Relaxed structures: R-3m Bi2Te2Se(0001) on P-3m1 BaMg2Bi2(0001)

4 cells of Bi2Te2Se(0001) on 3 of BaMg2Bi2(0001), with [11-20] along [1-100]; the film is strained by −2.2% and −2.2% in the plane and +3.6% along its normal. The learned potential PET-MAD placed the film on the substrate, for up to three pairs of terminations. DFT then relaxed up to 6 Å on each side of the interface, with the rest of the substrate held and the rest of the film rigid, and the same atoms of each slab alone.

The interface (9 Ba, 42 Bi, 18 Mg, 12 Se and 24 Te atoms), relaxed in r2SCAN+rVV10:
105
Lattice="0 8.4186 0 -7.2907 -4.2093 0 0 0 67.2" pbc="T T F"
Mg -4.864 -2.804 6.642
Mg -2.433 1.406 6.642
Mg -0.003 5.615 6.642
Bi -2.431 -1.402 7.194
Bi -4.861 2.807 7.194
Bi -0.001 2.807 7.194
Ba -7.288 -4.205 9.494
Ba -4.858 0.004 9.494
Ba -2.428 4.213 9.494
Bi -4.861 -2.806 11.697
Bi -2.43 1.403 11.697
Bi 0 5.612 11.697
Mg -2.43 -1.403 12.629
Mg -4.861 2.806 12.629
Mg 0 2.806 12.629
Mg -4.861 -2.806 14.644
Mg -2.43 1.403 14.644
Mg 0 5.612 14.644
Bi -2.43 -1.403 15.576
Bi -4.861 2.806 15.576
Bi 0 2.806 15.576
Ba -4.861 0 17.761
Ba 0 0 17.761
Ba -2.43 4.209 17.761
Bi -4.861 -2.806 19.945
Bi -2.43 1.403 19.945
Bi 0 5.612 19.945
Mg -2.43 -1.403 20.877
Mg -4.861 2.806 20.877
Mg 0 2.806 20.877
Mg -4.861 -2.806 22.892
Mg -2.43 1.403 22.892
Mg 0 5.612 22.892
Bi -2.43 -1.403 23.824
Bi -4.861 2.806 23.824
Bi 0 2.806 23.824
Ba -4.863 -0.001 25.982
Ba -0.002 -0.001 26.031
Ba -2.431 4.21 26.02
Bi -4.859 -2.779 28.258
Bi -7.27 1.384 28.268
Bi -2.458 1.393 28.253
Mg -4.861 2.817 29.015
Mg -0.008 2.793 29.017
Mg -2.42 7.013 29.015
Te -4.878 -0.016 31.782
Te -1.226 2.098 31.764
Te -4.864 4.186 31.771
Te -1.245 6.297 31.763
Bi -3.607 -2.064 33.627
Bi -3.723 2.112 33.627
Bi -0.001 4.131 33.623
Bi -0.013 8.408 33.587
Se -6.125 -2.097 35.491
Se -2.435 -0.042 35.494
Se -6.058 2.117 35.493
Se -2.442 4.2 35.521
Bi -4.873 -0.006 37.397
Bi -1.228 2.098 37.397
Bi -4.873 4.203 37.397
Bi -1.228 6.308 37.397
Te -3.659 2.095 39.206
Te -0.013 4.2 39.206
Te -3.659 6.305 39.206
Te -0.013 8.409 39.206
Te -6.086 -2.109 42.486
Te -2.44 -0.004 42.486
Te -6.086 2.101 42.486
Te -2.44 4.205 42.486
Bi -4.87 -0.004 44.292
Bi -1.224 2.101 44.292
Bi -4.87 4.206 44.292
Bi -1.224 6.311 44.292
Se -3.656 -2.111 46.19
Se -0.01 -0.006 46.19
Se -3.656 2.099 46.19
Se -0.01 4.203 46.19
Bi -6.088 -2.111 48.086
Bi -2.443 -0.006 48.086
Bi -6.088 2.098 48.086
Bi -2.443 4.203 48.086
Te -4.874 -0.009 49.894
Te -1.228 2.095 49.894
Te -4.874 4.2 49.894
Te -1.228 6.305 49.894
Te -3.655 -2.109 53.174
Te -0.01 -0.004 53.174
Te -3.655 2.101 53.174
Te -0.01 4.205 53.174
Bi -6.085 -2.108 54.98
Bi -2.439 -0.003 54.98
Bi -6.085 2.101 54.98
Bi -2.439 4.206 54.98
Se -4.867 -0.005 56.865
Se -1.222 2.1 56.865
Se -4.867 4.204 56.865
Se -1.222 6.309 56.865
Bi -3.654 -2.109 58.76
Bi -0.008 -0.004 58.76
Bi -3.654 2.101 58.76
Bi -0.008 4.205 58.76
Te -6.083 -2.112 60.565
Te -2.437 -0.007 60.565
Te -6.083 2.098 60.565
Te -2.437 4.202 60.565

The strained slab of R-3m Bi2Te2Se(0001) alone (24 Bi, 12 Se and 24 Te atoms), relaxed in r2SCAN+rVV10:
60
Lattice="0 8.4186 0 -7.2907 -4.2093 0 0 0 43.2" pbc="T T F"
Te -4.877 -0.009 7.228
Te -1.232 2.096 7.228
Te -4.877 4.201 7.228
Te -1.232 6.305 7.228
Bi -3.663 -2.113 9.031
Bi -0.017 -0.009 9.031
Bi -3.663 2.096 9.031
Bi -0.017 4.201 9.031
Se -6.094 -2.115 10.924
Se -2.449 -0.011 10.924
Se -6.094 2.094 10.924
Se -2.449 4.199 10.924
Bi -4.881 -0.012 12.805
Bi -1.236 2.093 12.805
Bi -4.881 4.198 12.805
Bi -1.236 6.302 12.805
Te -3.666 2.09 14.614
Te -0.021 4.195 14.614
Te -3.666 6.299 14.614
Te -0.021 8.404 14.614
Te -6.093 -2.114 17.894
Te -2.448 -0.009 17.894
Te -6.093 2.095 17.894
Te -2.448 4.2 17.894
Bi -4.877 -0.009 19.7
Bi -1.232 2.096 19.7
Bi -4.877 4.2 19.7
Bi -1.232 6.305 19.7
Se -3.663 2.093 21.598
Se -0.018 4.198 21.598
Se -3.663 6.302 21.598
Se -0.018 8.407 21.598
Bi -6.096 -2.116 23.494
Bi -2.451 -0.012 23.494
Bi -6.096 2.093 23.494
Bi -2.451 4.198 23.494
Te -4.881 -0.015 25.302
Te -1.236 2.09 25.302
Te -4.881 4.195 25.302
Te -1.236 6.299 25.302
Te -3.663 -2.114 28.582
Te -0.018 -0.009 28.582
Te -3.663 2.095 28.582
Te -0.018 4.2 28.582
Bi -6.092 -2.114 30.389
Bi -2.447 -0.009 30.389
Bi -6.092 2.096 30.389
Bi -2.447 4.2 30.389
Se -4.875 -0.01 32.273
Se -1.229 2.094 32.273
Se -4.875 4.199 32.273
Se -1.229 6.304 32.273
Bi -3.661 -2.114 34.168
Bi -0.016 -0.009 34.168
Bi -3.661 2.095 34.168
Bi -0.016 4.2 34.168
Te -6.09 -2.117 35.972
Te -2.445 -0.012 35.972
Te -6.09 2.092 35.972
Te -2.445 4.197 35.972
